Relaxed surfaces of Hf3SiO8 (I-42m)

Miller indices refer to the conventional cell with roughly a = 5.0 Å, c = 10.4 Å. A slab's termination, or an adsorbate's site, needn't be the most stable one. Unless it was free, the lattice is the bulk crystal's, which may come from another functional.

A (001) slab (9 Hf, 24 O and 3 Si atoms), relaxed in r2SCAN+rVV10 with the first 16 atoms held:
36
Lattice="4.9246 0 0 0 4.9246 0 0 0 29.7619" pbc="T T F"
O 3.988 0.937 11.89
O 0.937 3.988 11.89
O 1.464 1.464 12.686
O 3.461 3.461 12.686
Hf 0 0 13.56
Si 2.462 2.462 13.56
O 3.461 1.464 14.434
O 1.464 3.461 14.434
O 0.937 0.937 15.23
O 3.988 3.988 15.23
Hf 2.462 0 16.153
Hf 0 2.462 16.153
O 3.399 1.526 17.076
O 1.526 3.399 17.076
O 0.998 0.998 17.872
O 3.926 3.926 17.872
O 1.079 1.079 7.569
O 3.845 3.845 7.569
Si 0 0 8.236
Hf 2.462 2.462 8.428
O 3.905 1.02 9.13
O 1.02 3.905 9.13
O 1.543 1.543 10.098
O 3.382 3.382 10.098
Hf 2.462 0 10.973
Hf 0 2.462 10.973
Si 0 0 18.739
Hf 2.462 2.462 18.755
O 3.92 1.005 19.595
O 1.005 3.92 19.595
O 1.508 1.508 20.454
O 3.417 3.417 20.454
Hf 2.462 0 21.333
Hf 0 2.462 21.333
O 3.803 1.122 22.287
O 1.122 3.803 22.287
